Relaxed structures: C2/m Pt3Si(11-1) on P-62m Pd2Si(11-21)

4 cells of Pt3Si(11-1) on 2 of Pd2Si(11-21), with [011] along [11-2-6]; the film is strained by +0.6% and −0.9% in the plane and +0.5% along its normal. The learned potential PET-MAD placed the film on the substrate, for up to three pairs of terminations. DFT then relaxed up to 6 Å on each side of the interface, with the rest of the substrate held and the rest of the film rigid, and the same atoms of each slab alone.

The interface (60 Pd, 72 Pt and 54 Si atoms), relaxed in r2SCAN+rVV10:
186
Lattice="-6.1629 7.252 0 -8.5335 -7.252 0 0 0 38.4" pbc="T T F"
Pd -5.24 -2.48 7.378
Si -14.101 -0.698 7.397
Si -6.752 -0.698 7.397
Pd -4.055 4.772 7.378
Pd -8.043 -5.579 7.817
Pd -9.072 -0.201 7.816
Pd -1.724 -0.201 7.816
Pd -6.857 1.673 7.817
Pd -10.814 -4.555 7.875
Pd -9.629 2.697 7.875
Si -5.94 -4.566 8.31
Si -10.414 -2.113 8.314
Si -3.066 -2.113 8.314
Si -4.755 2.686 8.31
Pd -7.85 -2.751 8.38
Pd -11.896 0.049 8.38
Pd -4.548 0.049 8.38
Pd -6.665 4.501 8.38
Si -9.723 -5.84 9.572
Si -8.537 1.412 9.572
Pd -14.322 -0.437 9.794
Pd -6.973 -0.437 9.794
Pd -9.809 -3.454 10.241
Pd -5.171 -2.568 10.162
Pd -10.883 1.872 10.239
Pd -3.535 1.872 10.239
Pd -8.624 3.798 10.241
Pd -3.986 4.684 10.162
Pd -7.476 -5.038 10.557
Pd -9.7 -0.686 10.555
Pd -2.351 -0.686 10.555
Pd -6.29 2.214 10.557
Si -7.718 -2.45 10.862
Si -12.214 -0.028 10.862
Si -4.866 -0.028 10.862
Si -6.533 4.803 10.862
Pd -8.6 1.472 12.048
Pd -1.251 1.472 12.048
Si -10.195 3.35 12.019
Si -2.847 3.35 12.019
Pd -6.808 -0.635 12.52
Pd -5.623 6.616 12.52
Pd -6.366 -3.446 12.572
Pd -11.454 -1.525 12.572
Pd -4.106 -1.525 12.572
Pd -5.181 3.806 12.572
Pd -9.131 -3.164 12.993
Pd -11.29 1.249 12.993
Pd -3.942 1.264 12.981
Pd -7.962 4.094 12.98
Si -7.69 -5.379 13.148
Si -9.333 -0.535 13.147
Si -2.012 -0.506 13.159
Si -6.523 1.9 13.154
Pd -11.474 -3.754 14.447
Si -13.057 -1.913 14.364
Si -5.724 -1.93 14.373
Pd -10.325 3.462 14.454
Pd -9.672 -5.876 14.896
Pd -5.847 0.434 14.909
Pd -8.543 1.321 14.891
Pd -6.842 5.831 14.911
Pd -8.055 -1.462 14.979
Pd -13.155 0.46 14.979
Pd -6.91 -4.015 15.287
Pd -10.809 -1.07 15.292
Pd -3.476 -1.142 15.282
Pd -5.67 3.231 15.275
Si -3.732 1.481 15.484
Si -8.206 3.909 15.479
Si -9.378 -3.402 15.59
Si -11.023 1.46 15.587
Pd -5.791 -1.878 16.789
Si -7.386 0.083 16.845
Pd -4.581 5.385 16.766
Si -0.099 0.029 16.858
Pd -2.811 3.225 17.21
Pd -10.054 3.363 17.244
Pd -2.463 0.506 17.271
Pd -7.459 2.49 17.263
Pd -8.651 -4.829 17.38
Pd -9.743 0.544 17.391
Pd -5.155 0.972 17.493
Pd -7.498 5.236 17.498
Si -6.389 -4.151 17.704
Pd -8.406 -2.035 17.683
Si -10.803 -1.576 17.723
Pd -12.521 0.661 17.681
Si -3.907 -1.24 18.044
Si -5.521 3.646 18.046
Pt -0.659 0.306 19.308
Pt -7.562 0.622 19.283
Si -2.896 1.715 19.337
Si -8.652 2.986 19.325
Pt -12.114 -2.577 19.393
Pt -5.302 -3.042 19.454
Pt -7.023 -5.196 19.924
Pt -9.708 -4.053 19.906
Pt -2.699 -1.987 19.913
Si -7.252 -1.655 19.911
Pt -9.69 -1.23 19.95
Si -13.156 -0.404 19.878
Pt -10.407 1.578 19.943
Pt -5.111 2.299 19.932
Pt -5.075 -0.388 20.114
Pt -6.21 4.941 20.116
Pt -2.492 0.556 21.399
Pt -7.621 2.458 21.402
Pt -6.771 -3.098 21.702
Pt -11.879 -1.181 21.666
Si -8.516 -4.711 21.872
Si -9.941 0.301 21.915
Si -3.946 -1.243 22.037
Pt -7.638 -0.335 22.014
Pt -14.371 0.171 22.007
Pt -3.215 3.228 21.987
Pt -10.1 3.628 22.007
Si -5.556 3.667 22.012
Pt -11.949 1.599 22.45
Pt -9.448 -2.509 22.462
Pt -5.2 1.112 22.509
Pt -7.678 5.278 22.495
Pt -9.858 -5.44 23.692
Pt -5.547 -1.784 23.733
Pt -9.078 1.553 23.842
Pt -4.851 5.153 23.844
Pt -10.951 -0.464 24.046
Pt -6.73 3.113 23.992
Si -11.103 -2.858 24.146
Pt -3.264 -0.167 24.098
Si -5.192 -4.129 24.219
Pt -7.642 -3.823 24.157
Si -0.845 -0.498 24.236
Si -6.833 0.737 24.166
Pt -8.207 -1.192 24.682
Pt -13.422 0.62 24.682
Pt -3.941 2.433 24.682
Pt -9.155 4.247 24.682
Pt -10.062 -3.867 25.987
Pt -5.795 -0.242 25.987
Pt -11.01 1.572 25.987
Pt -6.743 5.197 25.987
Pt -5.04 -2.967 26.48
Pt -10.255 -1.154 26.48
Pt -0.773 0.659 26.48
Pt -5.988 2.471 26.48
Pt -7.394 -4.572 26.692
Si -7.302 -2.142 26.657
Pt -3.127 -0.946 26.692
Si -12.517 -0.329 26.657
Pt -8.342 0.867 26.692
Si -3.036 1.483 26.657
Si -8.25 3.296 26.657
Pt -4.075 4.493 26.692
Pt -8.908 -2.892 28.33
Pt -4.642 0.734 28.33
Pt -9.857 2.547 28.33
Pt -5.59 6.173 28.33
Pt -7.109 -0.658 28.557
Pt -12.324 1.155 28.557
Pt -2.842 2.968 28.557
Pt -8.057 4.781 28.557
Si -8.435 -5.22 28.876
Si -4.168 -1.594 28.876
Si -9.383 0.219 28.876
Si -5.116 3.845 28.876
Pt -5.954 -3.196 28.974
Pt -11.168 -1.383 28.974
Pt -1.687 0.43 28.974
Pt -6.902 2.243 28.974
Pt -7.955 -6.705 30.759
Pt -7.869 -3.869 30.821
Pt -3.688 -3.079 30.759
Pt -8.903 -1.266 30.759
Pt -3.603 -0.243 30.821
Pt -8.818 1.57 30.821
Pt -4.636 2.36 30.759
Pt -4.551 5.196 30.821
Pt -10.398 -4.968 31.031
Si -5.562 -4.524 30.997
Si -10.777 -2.712 30.997
Pt -6.131 -1.342 31.031
Si -1.296 -0.899 30.997
Pt -11.346 0.471 31.031
Si -6.51 0.915 30.997
Pt -7.08 4.096 31.031

The strained slab of C2/m Pt3Si(11-1) alone (72 Pt and 24 Si atoms), relaxed in r2SCAN+rVV10:
96
Lattice="-6.1629 7.252 0 -8.5335 -7.252 0 0 0 25.6" pbc="T T F"
Pt -6.947 -5.538 7.102
Si -7.483 -2.369 7.135
Pt -2.68 -1.914 7.102
Si -12.698 -0.556 7.135
Pt -7.895 -0.099 7.101
Si -3.217 1.258 7.136
Si -8.431 3.069 7.134
Pt -3.628 3.528 7.101
Pt -5.186 -3.064 7.264
Pt -10.401 -1.251 7.264
Pt -0.919 0.562 7.264
Pt -6.133 2.376 7.265
Pt -9.358 -3.866 7.479
Pt -5.091 -0.24 7.48
Pt -10.306 1.572 7.479
Pt -6.039 5.199 7.479
Si -8.612 -5.423 9.195
Pt -7.044 -3.57 9.182
Pt -12.259 -1.757 9.181
Si -4.343 -1.799 9.194
Si -9.559 0.015 9.195
Pt -2.777 0.055 9.182
Pt -7.992 1.869 9.182
Si -5.295 3.643 9.197
Pt -7.099 -0.744 9.612
Pt -12.313 1.07 9.613
Pt -2.832 2.883 9.612
Pt -8.044 4.695 9.614
Pt -9.455 -2.331 9.821
Pt -5.188 1.296 9.821
Pt -10.402 3.109 9.82
Pt -6.136 6.736 9.821
Pt -5.6 -2.236 11.304
Pt -10.816 -0.423 11.305
Pt -1.334 1.39 11.306
Pt -6.55 3.201 11.307
Si -5.799 -4.69 11.56
Si -11.014 -2.878 11.561
Si -1.532 -1.064 11.561
Si -6.747 0.747 11.56
Pt -8.017 -3.873 11.658
Pt -3.751 -0.247 11.657
Pt -8.966 1.566 11.657
Pt -4.699 5.192 11.657
Pt -8.207 -1.218 12.148
Pt -13.422 0.595 12.148
Pt -3.94 2.408 12.148
Pt -9.155 4.221 12.148
Pt -10.061 -3.893 13.453
Pt -5.795 -0.267 13.453
Pt -11.009 1.546 13.453
Pt -6.743 5.172 13.453
Pt -5.04 -2.993 13.946
Pt -10.255 -1.18 13.946
Pt -0.773 0.633 13.946
Pt -5.988 2.446 13.946
Si -7.302 -2.168 14.123
Si -12.517 -0.355 14.123
Si -3.035 1.458 14.123
Si -8.25 3.271 14.123
Pt -7.394 -4.597 14.158
Pt -3.127 -0.971 14.158
Pt -8.342 0.842 14.158
Pt -4.075 4.468 14.158
Pt -8.908 -2.917 15.796
Pt -4.641 0.709 15.796
Pt -9.856 2.522 15.796
Pt -5.589 6.148 15.796
Pt -7.109 -0.683 16.023
Pt -12.324 1.13 16.023
Pt -2.842 2.942 16.023
Pt -8.057 4.755 16.023
Si -8.434 -5.245 16.342
Si -4.168 -1.619 16.342
Si -9.383 0.194 16.342
Si -5.116 3.82 16.342
Pt -5.953 -3.221 16.439
Pt -11.168 -1.408 16.439
Pt -1.687 0.405 16.439
Pt -6.902 2.218 16.439
Pt -7.954 -6.73 18.225
Pt -3.688 -3.104 18.225
Pt -8.902 -1.291 18.225
Pt -4.636 2.335 18.225
Pt -7.869 -3.894 18.287
Pt -3.603 -0.268 18.287
Pt -8.817 1.545 18.287
Pt -4.551 5.171 18.287
Pt -10.398 -4.994 18.496
Si -5.562 -4.55 18.462
Si -10.777 -2.737 18.462
Pt -6.131 -1.368 18.496
Si -1.295 -0.924 18.462
Pt -11.346 0.445 18.496
Si -6.51 0.889 18.462
Pt -7.079 4.071 18.496

The interface (60 Pd, 72 Pt and 54 Si atoms), relaxed in r2SCAN+rVV10:
186
Lattice="-6.1629 7.252 0 -8.5335 -7.252 0 0 0 38.4" pbc="T T F"
Pd -5.24 -2.48 7.327
Si -14.101 -0.698 7.346
Si -6.752 -0.698 7.346
Pd -4.055 4.772 7.327
Pd -8.043 -5.579 7.765
Pd -10.814 -4.555 7.824
Pd -9.072 -0.201 7.764
Pd -1.724 -0.201 7.764
Pd -6.857 1.673 7.765
Pd -9.629 2.697 7.824
Si -5.94 -4.566 8.259
Pd -7.85 -2.751 8.329
Si -10.414 -2.113 8.262
Si -3.066 -2.113 8.262
Pd -11.896 0.049 8.329
Pd -4.548 0.049 8.329
Si -4.755 2.686 8.259
Pd -6.665 4.501 8.329
Si -9.723 -5.84 9.52
Si -8.537 1.412 9.52
Pd -14.322 -0.437 9.743
Pd -6.973 -0.437 9.743
Pd -5.171 -2.568 10.11
Pd -3.986 4.684 10.11
Pd -9.809 -3.454 10.19
Pd -10.883 1.872 10.187
Pd -3.535 1.872 10.187
Pd -8.624 3.798 10.19
Pd -7.476 -5.038 10.505
Pd -9.7 -0.686 10.503
Pd -2.351 -0.686 10.503
Pd -6.29 2.214 10.505
Si -7.718 -2.45 10.811
Si -12.214 -0.028 10.81
Si -4.866 -0.028 10.81
Si -6.533 4.803 10.811
Pd -8.6 1.472 11.996
Pd -1.251 1.472 11.996
Si -10.195 3.35 11.967
Si -2.847 3.35 11.967
Pd -6.366 -3.446 12.521
Pd -11.454 -1.525 12.521
Pd -4.106 -1.525 12.521
Pd -6.808 -0.635 12.469
Pd -5.181 3.806 12.521
Pd -5.623 6.616 12.469
Pd -9.123 -3.132 12.93
Pd -11.297 1.272 12.906
Pd -7.981 4.068 12.888
Si -2.002 -0.541 13.022
Pd -3.997 1.25 12.951
Si -7.684 -5.37 13.071
Si -9.334 -0.536 13.126
Si -6.504 1.863 13.143
Pd -11.467 -3.797 14.35
Si -13.037 -1.949 14.314
Si -5.719 -1.905 14.34
Pd -10.299 3.474 14.463
Pd -6.836 5.78 14.732
Pd -13.151 0.44 14.841
Pd -8.498 1.308 14.838
Pd -1.185 1.308 14.852
Pd -8.05 -1.462 14.973
Pd -5.839 0.435 15.044
Pd -6.841 -4.05 15.233
Pd -5.661 3.223 15.248
Pd -10.827 -1.182 15.293
Pd -3.474 -1.043 15.276
Si -8.099 3.722 15.345
Si -10.969 1.362 15.435
Si -9.302 -3.48 15.479
Si -3.627 1.45 15.473
Si -0.132 0.017 16.684
Pd -4.683 5.402 16.723
Pd -5.863 -1.928 16.767
Pd -11.175 -3.805 17.035
Si -7.327 0.017 17.04
Pd -7.685 5.24 17.17
Pd -8.564 -4.903 17.314
Pd -9.709 0.497 17.288
Pd -7.518 2.387 17.305
Pd -2.331 0.624 17.436
Pd -10.002 3.477 17.362
Pd -12.545 0.651 17.471
Pd -4.883 1.622 17.524
Si -6.197 -4.196 17.677
Pd -8.662 -2.098 17.653
Si -11.022 -1.496 17.816
Si -3.814 -1.363 17.792
Si -5.709 3.803 17.993
Pt -5.905 -0.359 19.106
Pt -11.04 1.728 19.431
Pt -10.132 -3.858 19.511
Si -8.683 3.513 19.498
Pt -12.491 -2.25 19.592
Si -3.309 1.816 19.626
Pt -6.918 5.078 19.668
Pt -7.28 -4.107 19.789
Pt -8.133 1.204 19.765
Pt -8.96 -6.439 19.918
Si -7.657 -1.739 19.892
Pt -2.976 -0.534 19.872
Si -12.838 0.15 19.869
Pt -4.7 -2.723 19.967
Pt -9.952 -0.937 19.957
Pt -5.557 2.633 20.062
Si -11.009 -2.562 21.604
Si -5.73 -4.317 21.691
Si -6.737 1.157 21.723
Pt -9.499 2.669 21.69
Pt -8.653 -2.837 21.803
Pt -6.261 -1.248 21.823
Pt -13.792 -1.011 21.756
Si -1.429 -0.71 21.767
Pt -4.371 0.811 21.762
Pt -11.444 0.534 21.872
Pt -1.986 2.252 21.9
Pt -7.087 4.081 22.061
Pt -7.832 -5.49 22.405
Pt -3.552 -1.846 22.394
Pt -8.789 -0.054 22.398
Pt -4.445 3.56 22.419
Pt -6.517 -3.298 23.685
Pt -11.73 -1.5 23.676
Pt -2.267 0.295 23.741
Pt -7.501 2.089 23.765
Pt -9.105 -2.084 24.34
Pt -14.307 -0.281 24.33
Pt -4.835 1.533 24.335
Pt -10.049 3.358 24.297
Si -8.647 -4.499 24.37
Si -4.38 -0.873 24.37
Si -9.595 0.94 24.37
Si -5.328 4.566 24.37
Pt -11.03 -4.134 24.472
Pt -6.763 -0.508 24.472
Pt -11.978 1.305 24.472
Pt -7.711 4.931 24.472
Pt -9.525 -5.927 26.131
Pt -5.258 -2.301 26.131
Pt -10.473 -0.488 26.131
Pt -6.206 3.138 26.131
Si -7.64 -1.935 26.236
Si -12.855 -0.122 26.236
Si -3.374 1.691 26.236
Si -8.588 3.504 26.236
Pt -7.203 -4.332 26.304
Pt -12.418 -2.519 26.304
Pt -2.937 -0.706 26.304
Pt -8.151 1.107 26.304
Pt -9.787 -3.105 26.919
Pt -5.52 0.521 26.919
Pt -10.735 2.334 26.919
Pt -6.468 5.96 26.919
Pt -7.524 -6.389 28.179
Pt -3.257 -2.763 28.179
Pt -8.472 -0.95 28.179
Pt -4.205 2.676 28.179
Pt -10.056 -5.156 28.685
Pt -5.79 -1.53 28.685
Pt -11.004 0.283 28.685
Pt -6.737 3.909 28.685
Pt -7.689 -3.627 28.845
Pt -12.904 -1.814 28.845
Pt -3.423 -0.001 28.845
Pt -8.637 1.812 28.845
Si -5.326 -3.978 29.003
Si -10.541 -2.165 29.003
Si -1.059 -0.352 29.003
Si -6.274 1.461 29.003
Pt -7.356 -0.061 30.64
Pt -12.571 1.752 30.64
Pt -3.089 3.565 30.64
Pt -8.304 5.378 30.64
Si -8.688 -4.713 30.816
Pt -9.059 -2.325 30.849
Si -4.421 -1.087 30.816
Si -9.636 0.726 30.816
Pt -4.793 1.301 30.849
Pt -10.007 3.114 30.849
Si -5.37 4.352 30.816
Pt -5.741 6.74 30.849
Pt -6.175 -2.622 31.081
Pt -11.39 -0.809 31.081
Pt -1.908 1.004 31.081
Pt -7.123 2.817 31.081

The strained slab of C2/m Pt3Si(11-1) alone (72 Pt and 24 Si atoms), relaxed in r2SCAN+rVV10:
96
Lattice="-6.1629 7.252 0 -8.5335 -7.252 0 0 0 25.6" pbc="T T F"
Pt -10.154 -3.792 7.028
Pt -5.887 -0.166 7.028
Pt -11.102 1.647 7.028
Pt -6.835 5.273 7.028
Pt -7.253 -4.098 7.27
Pt -12.468 -2.284 7.27
Si -7.62 -1.727 7.291
Pt -2.987 -0.472 7.27
Si -12.835 0.087 7.291
Pt -8.201 1.341 7.27
Si -3.353 1.899 7.291
Si -8.568 3.712 7.291
Pt -8.947 -6.376 7.487
Pt -4.68 -2.75 7.487
Pt -9.895 -0.937 7.487
Pt -5.628 2.689 7.487
Si -5.774 -4.283 9.118
Si -10.989 -2.47 9.118
Si -1.507 -0.658 9.118
Si -6.722 1.156 9.118
Pt -8.635 -2.818 9.277
Pt -4.368 0.808 9.277
Pt -9.583 2.621 9.277
Pt -5.316 6.247 9.277
Pt -6.246 -1.305 9.413
Pt -11.461 0.508 9.413
Pt -1.979 2.321 9.413
Pt -7.194 4.134 9.413
Pt -7.825 -5.491 9.93
Pt -3.558 -1.865 9.93
Pt -8.773 -0.052 9.93
Pt -4.507 3.574 9.929
Pt -6.523 -3.322 11.197
Pt -11.738 -1.509 11.197
Pt -2.257 0.304 11.197
Pt -7.471 2.117 11.197
Pt -9.114 -2.089 11.835
Pt -14.329 -0.276 11.835
Pt -4.847 1.537 11.835
Pt -10.062 3.35 11.835
Si -8.658 -4.489 11.864
Si -4.391 -0.863 11.864
Si -9.606 0.95 11.864
Si -5.339 4.576 11.864
Pt -11.04 -4.124 11.966
Pt -6.774 -0.498 11.966
Pt -11.989 1.315 11.966
Pt -7.722 4.941 11.966
Pt -9.536 -5.917 13.624
Pt -5.269 -2.291 13.624
Pt -10.484 -0.478 13.624
Pt -6.217 3.148 13.624
Si -7.651 -1.926 13.729
Si -12.866 -0.113 13.729
Si -3.385 1.7 13.729
Si -8.599 3.513 13.729
Pt -7.214 -4.322 13.797
Pt -12.429 -2.509 13.797
Pt -2.947 -0.696 13.797
Pt -8.162 1.117 13.797
Pt -9.797 -3.095 14.412
Pt -5.531 0.531 14.412
Pt -10.745 2.344 14.412
Pt -6.479 5.97 14.412
Pt -7.534 -6.379 15.673
Pt -3.268 -2.753 15.673
Pt -8.483 -0.94 15.673
Pt -4.216 2.686 15.673
Pt -10.067 -5.146 16.178
Pt -5.8 -1.52 16.178
Pt -11.015 0.293 16.178
Pt -6.748 3.918 16.178
Pt -7.7 -3.617 16.338
Pt -12.915 -1.804 16.338
Pt -3.433 0.009 16.338
Pt -8.648 1.822 16.338
Si -5.337 -3.968 16.497
Si -10.552 -2.155 16.497
Si -1.07 -0.342 16.497
Si -6.285 1.471 16.497
Pt -7.367 -0.051 18.134
Pt -12.582 1.762 18.134
Pt -3.1 3.575 18.134
Pt -8.315 5.388 18.134
Si -8.699 -4.703 18.309
Pt -9.07 -2.315 18.343
Si -4.432 -1.077 18.309
Si -9.647 0.736 18.309
Pt -4.804 1.311 18.343
Pt -10.018 3.124 18.343
Si -5.38 4.362 18.309
Pt -5.752 6.75 18.343
Pt -6.186 -2.612 18.575
Pt -11.401 -0.799 18.575
Pt -1.919 1.014 18.575
Pt -7.134 2.827 18.575
